Relaxed structures from a DFT study of a proton bound to N at the 180° domain wall on (21-30) in wurtzite GaN

They can include metastable forms and reference structures, such as a clean host or a free molecule. Learned potentials proposed many of the starting structures, and made any amorphous part.

The defect with the wall at one place (Ga108HN108, charge +1), relaxed in r2SCAN+rVV10:
217
Lattice="10.3488 0 0 0 8.4054 0 -0.0001 2.9988 28.1843" pbc="T T T"
N 2.784 0.243 0.393
N 7.959 0.243 0.394
Ga 4.76 0.259 0.399
Ga 9.934 0.259 0.4
N 0.197 2.03 0.744
Ga 2.173 2.012 0.744
N 5.371 2.029 0.744
Ga 7.347 2.013 0.745
N 2.781 5.656 1.443
N 7.955 5.655 1.444
Ga 4.76 5.66 1.451
Ga 9.935 5.66 1.451
Ga 2.152 7.441 1.747
Ga 7.327 7.441 1.748
N 0.213 7.449 1.762
N 5.387 7.45 1.762
Ga 4.738 2.647 2.448
Ga 9.913 2.647 2.448
N 2.797 2.648 2.457
N 7.971 2.648 2.458
N 0.211 4.439 2.804
Ga 2.155 4.445 2.792
N 5.385 4.439 2.804
Ga 7.329 4.445 2.792
N 2.793 8.048 3.491
N 7.967 8.048 3.493
Ga 4.74 8.052 3.493
Ga 9.914 8.051 3.494
N 0.207 1.444 3.841
Ga 2.155 1.441 3.836
N 5.381 1.445 3.841
Ga 7.329 1.441 3.837
N 2.795 5.043 4.534
Ga 4.742 5.044 4.531
N 7.969 5.042 4.535
Ga 9.916 5.042 4.531
N 0.208 6.843 4.88
Ga 2.158 6.845 4.868
N 5.383 6.845 4.878
Ga 7.332 6.844 4.871
N 2.795 2.042 5.574
Ga 4.744 2.042 5.566
N 7.969 2.041 5.576
Ga 9.918 2.04 5.566
N 0.209 3.84 5.919
Ga 2.158 3.842 5.91
N 5.383 3.842 5.92
Ga 7.331 3.842 5.91
N 2.795 7.444 6.611
Ga 4.745 7.444 6.603
N 7.971 7.442 6.616
Ga 9.919 7.442 6.605
Ga 2.158 0.838 6.948
N 0.208 0.837 6.961
N 5.382 0.839 6.96
Ga 7.331 0.838 6.951
Ga 4.745 4.442 7.642
Ga 9.917 4.438 7.639
N 2.796 4.442 7.652
N 7.97 4.439 7.654
N 0.21 6.236 8.004
Ga 2.16 6.242 7.984
N 5.384 6.242 7.999
Ga 7.332 6.24 7.989
N 2.794 1.439 8.693
Ga 4.744 1.439 8.682
N 7.97 1.435 8.697
Ga 9.918 1.434 8.68
N 0.208 3.236 9.035
Ga 2.158 3.239 9.023
N 5.381 3.24 9.038
Ga 7.328 3.237 9.023
N 2.796 6.844 9.727
Ga 4.746 6.844 9.719
N 7.973 6.837 9.739
Ga 9.918 6.836 9.717
N 0.209 8.631 10.078
Ga 2.159 8.643 10.066
N 5.38 8.643 10.081
Ga 7.327 8.639 10.069
Ga 9.911 3.828 10.747
N 2.792 3.844 10.767
Ga 4.742 3.842 10.758
N 7.968 3.835 10.771
N 0.211 5.624 11.145
Ga 2.166 5.643 11.095
N 5.387 5.642 11.117
Ga 7.33 5.633 11.107
N 2.788 9.25 11.81
Ga 4.74 9.244 11.804
N 7.968 9.238 11.816
Ga 9.914 9.225 11.79
N 0.207 2.622 12.133
Ga 2.161 2.645 12.141
Ga 7.304 2.632 12.13
N 5.369 2.642 12.152
N 2.806 6.27 12.821
Ga 4.763 6.258 12.835
Ga 9.889 6.292 12.796
N 7.978 6.229 12.868
N 0.204 8.029 13.22
Ga 7.321 8.047 13.2
Ga 2.159 8.058 13.191
N 5.38 8.051 13.204
Ga 9.837 3.142 13.816
Ga 4.749 3.238 13.889
N 7.936 3.244 13.877
N 2.8 3.257 13.878
N 5.371 5.047 14.236
Ga 2.29 5.081 14.206
Ga 7.309 5.039 14.252
N 0.259 4.956 14.355
N 2.789 8.655 14.927
Ga 4.729 8.661 14.943
N 7.969 8.65 14.932
Ga 9.904 8.674 14.954
H 0.559 4.318 15.111
Ga 2.177 2.042 15.241
N 0.185 2.062 15.236
N 5.354 2.04 15.253
Ga 7.326 2.029 15.25
N 2.784 5.676 15.946
Ga 4.768 5.688 15.964
N 7.916 5.675 15.961
Ga 9.842 5.792 16.05
Ga 2.178 7.448 16.306
N 0.198 7.499 16.315
N 5.351 7.465 16.306
Ga 7.312 7.458 16.305
N 7.402 2.643 17.082
Ga 0.248 2.668 17.107
N 2.221 2.654 17.077
Ga 5.424 2.663 17.101
Ga 2.847 4.421 17.446
N 4.821 4.438 17.437
N 9.983 4.452 17.432
Ga 7.998 4.407 17.459
N 2.241 8.067 18.136
N 7.405 8.064 18.137
Ga 0.269 8.088 18.179
Ga 5.422 8.071 18.164
Ga 8.032 9.848 18.457
Ga 2.863 9.856 18.453
N 4.8 9.862 18.456
N 9.973 9.871 18.458
N 2.219 5.058 19.143
Ga 0.278 5.059 19.159
Ga 5.449 5.056 19.158
N 7.391 5.057 19.154
N 4.805 6.848 19.501
Ga 2.864 6.854 19.501
Ga 8.035 6.855 19.5
N 9.98 6.853 19.496
Ga 0.277 10.468 20.208
N 2.223 10.459 20.182
Ga 5.45 10.463 20.204
N 7.398 10.458 20.185
Ga 8.036 3.85 20.547
Ga 2.862 3.851 20.542
N 4.809 3.855 20.534
N 9.984 3.859 20.533
Ga 0.276 7.455 21.244
N 2.223 7.452 21.226
Ga 5.451 7.453 21.243
N 7.399 7.452 21.227
Ga 2.861 9.255 21.578
N 4.81 9.254 21.571
Ga 8.034 9.254 21.58
N 9.985 9.256 21.571
Ga 0.276 4.453 22.277
N 2.224 4.452 22.264
Ga 5.449 4.451 22.276
N 7.398 4.452 22.268
Ga 2.863 6.253 22.62
N 4.811 6.251 22.614
Ga 8.036 6.252 22.621
N 9.985 6.252 22.614
Ga 0.274 9.854 23.317
N 2.224 9.853 23.306
Ga 5.448 9.853 23.316
N 7.399 9.853 23.308
Ga 2.865 3.248 23.653
N 4.812 3.25 23.651
Ga 8.039 3.248 23.655
N 9.986 3.25 23.651
N 2.225 6.848 24.347
N 7.4 6.848 24.348
Ga 0.278 6.852 24.352
Ga 5.452 6.851 24.352
Ga 2.867 8.646 24.692
N 4.814 8.649 24.695
Ga 8.041 8.646 24.693
N 9.988 8.65 24.694
Ga 0.278 3.847 25.394
Ga 5.452 3.847 25.394
N 2.221 3.853 25.381
N 7.396 3.852 25.382
Ga 2.868 5.645 25.738
N 4.809 5.643 25.73
Ga 8.042 5.645 25.739
N 9.984 5.644 25.73
N 2.22 9.248 26.424
N 7.394 9.248 26.425
Ga 0.281 9.257 26.438
Ga 5.456 9.257 26.438
Ga 2.846 11.038 26.734
N 4.826 11.042 26.742
Ga 8.021 11.038 26.735
N 10 11.042 26.743
Ga 0.259 6.279 27.442
N 2.235 6.262 27.443
Ga 5.434 6.279 27.443
N 7.41 6.262 27.444
Ga 2.847 8.033 27.786
N 4.822 8.049 27.793
Ga 8.022 8.033 27.787
N 9.997 8.049 27.793

The defect with the wall at one place (Ga108HN108, charge +1), relaxed in r2SCAN+rVV10:
217
Lattice="10.3488 0 0 0 8.4054 0 -0.0001 2.9988 28.1843" pbc="T T T"
N 2.782 0.244 0.393
N 7.956 0.244 0.394
Ga 4.757 0.26 0.403
Ga 9.93 0.259 0.404
N 0.195 2.029 0.742
Ga 2.17 2.013 0.746
N 5.369 2.03 0.743
Ga 7.344 2.013 0.747
N 2.779 5.657 1.442
N 7.953 5.657 1.443
Ga 4.758 5.66 1.454
Ga 9.932 5.66 1.453
Ga 2.15 7.441 1.749
Ga 7.324 7.441 1.75
N 0.212 7.449 1.758
N 5.386 7.449 1.76
Ga 4.737 2.648 2.449
Ga 9.911 2.648 2.448
N 2.796 2.65 2.454
N 7.97 2.65 2.455
N 0.21 4.439 2.8
Ga 2.153 4.445 2.792
N 5.385 4.44 2.802
Ga 7.327 4.445 2.793
N 7.967 8.05 3.488
N 2.794 8.05 3.486
Ga 4.739 8.053 3.493
Ga 9.913 8.053 3.49
N 0.207 1.445 3.834
Ga 2.155 1.441 3.835
N 5.381 1.445 3.837
Ga 7.329 1.442 3.836
N 2.795 5.044 4.53
Ga 4.742 5.045 4.532
N 7.969 5.044 4.531
Ga 9.916 5.044 4.529
N 0.209 6.845 4.866
Ga 2.159 6.846 4.865
N 5.383 6.845 4.872
Ga 7.332 6.846 4.867
N 2.797 2.043 5.568
Ga 4.745 2.043 5.565
N 7.971 2.043 5.569
Ga 9.919 2.042 5.561
N 0.21 3.841 5.91
Ga 2.159 3.843 5.907
N 5.385 3.843 5.916
Ga 7.333 3.843 5.91
N 2.799 7.446 6.602
Ga 4.747 7.446 6.601
N 7.972 7.446 6.606
Ga 9.92 7.446 6.591
N 0.211 0.839 6.949
Ga 2.16 0.84 6.944
Ga 7.333 0.84 6.946
N 5.385 0.841 6.954
N 2.8 4.441 7.646
Ga 4.747 4.443 7.641
N 7.973 4.443 7.648
Ga 9.921 4.44 7.633
N 0.214 6.241 7.974
Ga 2.162 6.242 7.976
N 5.386 6.243 7.991
Ga 7.333 6.243 7.982
N 2.799 1.44 8.684
Ga 4.748 1.441 8.678
N 7.974 1.441 8.687
Ga 9.922 1.439 8.672
N 0.213 3.238 9.024
Ga 2.162 3.239 9.02
N 5.386 3.241 9.034
Ga 7.335 3.241 9.023
N 2.803 6.843 9.715
Ga 4.75 6.844 9.714
N 7.974 6.844 9.726
Ga 9.922 6.843 9.688
N 0.213 8.636 10.061
Ga 2.162 8.64 10.056
N 5.386 8.645 10.073
Ga 7.333 8.645 10.06
Ga 9.924 3.837 10.742
N 2.799 3.839 10.764
Ga 4.748 3.842 10.757
N 7.977 3.841 10.767
N 0.216 5.643 11.075
Ga 2.167 5.643 11.086
N 5.391 5.643 11.111
Ga 7.334 5.64 11.097
N 2.796 9.236 11.801
Ga 4.745 9.244 11.795
N 7.972 9.245 11.806
Ga 9.92 9.232 11.778
N 0.213 2.618 12.127
Ga 2.165 2.63 12.133
Ga 7.33 2.641 12.137
N 5.387 2.64 12.151
N 2.82 6.253 12.825
Ga 4.767 6.251 12.835
Ga 9.908 6.274 12.761
N 7.971 6.247 12.854
N 0.201 8.042 13.2
Ga 2.154 8.042 13.178
N 5.377 8.055 13.201
Ga 7.32 8.053 13.178
Ga 9.901 3.171 13.839
N 2.815 3.212 13.878
Ga 4.76 3.236 13.877
N 7.965 3.241 13.892
N 0.298 4.961 14.002
Ga 2.249 5.02 14.174
N 5.387 5.047 14.248
Ga 7.338 5.041 14.225
H 0.065 5.297 14.924
N 2.767 8.648 14.928
Ga 9.89 8.644 14.924
Ga 4.712 8.654 14.924
N 7.952 8.652 14.924
N 0.192 2.04 15.277
Ga 2.14 2.042 15.276
N 5.37 2.038 15.282
Ga 7.308 2.042 15.278
N 2.766 5.637 15.948
Ga 4.719 5.654 15.979
N 7.902 5.662 16.02
Ga 2.172 7.431 16.287
N 0.174 7.483 16.333
N 5.309 7.452 16.302
Ga 7.259 7.48 16.272
Ga 9.67 5.859 16.571
N 2.748 2.663 16.991
Ga 4.728 2.674 16.986
N 7.936 2.659 16.988
Ga 9.903 2.683 16.982
Ga 2.171 4.442 17.34
N 0.179 4.447 17.399
Ga 7.26 4.393 17.36
N 5.313 4.451 17.357
N 2.248 8.051 18.128
N 7.394 8.051 18.122
Ga 0.3 8.132 18.198
Ga 5.41 8.074 18.152
Ga 2.845 9.831 18.494
N 4.814 9.849 18.482
Ga 8.008 9.819 18.492
N 9.987 9.872 18.491
N 2.254 5.057 19.18
Ga 5.413 5.068 19.211
N 7.4 5.055 19.176
Ga 0.3 5.056 19.279
Ga 2.871 6.849 19.506
Ga 8.022 6.846 19.497
N 4.803 6.859 19.508
N 9.977 6.853 19.481
Ga 0.275 10.468 20.214
N 2.216 10.459 20.197
Ga 5.451 10.458 20.2
N 7.393 10.459 20.194
Ga 8.029 3.852 20.545
Ga 2.872 3.843 20.552
N 4.808 3.843 20.551
N 9.975 3.845 20.573
N 2.218 7.453 21.228
N 7.4 7.453 21.227
Ga 0.273 7.46 21.253
Ga 5.452 7.46 21.252
Ga 2.862 9.251 21.591
N 4.81 9.257 21.579
Ga 8.034 9.253 21.59
N 9.983 9.255 21.579
Ga 0.277 4.449 22.31
N 2.223 4.449 22.273
Ga 5.452 4.45 22.292
N 7.397 4.449 22.273
Ga 8.033 6.25 22.624
Ga 2.861 6.25 22.624
N 4.81 6.251 22.616
N 9.983 6.251 22.616
Ga 0.273 9.851 23.327
N 2.222 9.852 23.313
Ga 5.447 9.853 23.324
N 7.397 9.852 23.312
Ga 2.865 3.247 23.663
N 4.81 3.248 23.659
Ga 8.036 3.247 23.663
N 9.983 3.244 23.667
N 2.223 6.847 24.348
N 7.398 6.847 24.348
Ga 0.276 6.853 24.359
Ga 5.449 6.852 24.357
Ga 2.865 8.645 24.7
N 4.811 8.649 24.698
Ga 8.038 8.645 24.699
N 9.985 8.648 24.699
Ga 0.277 3.846 25.408
Ga 5.451 3.847 25.403
N 2.219 3.852 25.386
N 7.393 3.853 25.386
Ga 2.866 5.645 25.743
N 4.807 5.643 25.731
Ga 8.04 5.645 25.743
N 9.981 5.643 25.731
N 2.216 9.248 26.427
N 7.39 9.248 26.427
Ga 0.278 9.256 26.445
Ga 5.452 9.256 26.444
Ga 2.844 11.037 26.74
N 4.823 11.041 26.745
Ga 8.017 11.037 26.74
N 9.997 11.04 26.747
Ga 0.257 6.28 27.446
N 2.232 6.263 27.443
Ga 5.431 6.28 27.446
N 7.407 6.263 27.443
Ga 2.845 8.033 27.79
N 4.819 8.048 27.794
Ga 8.018 8.033 27.79
N 9.993 8.048 27.793
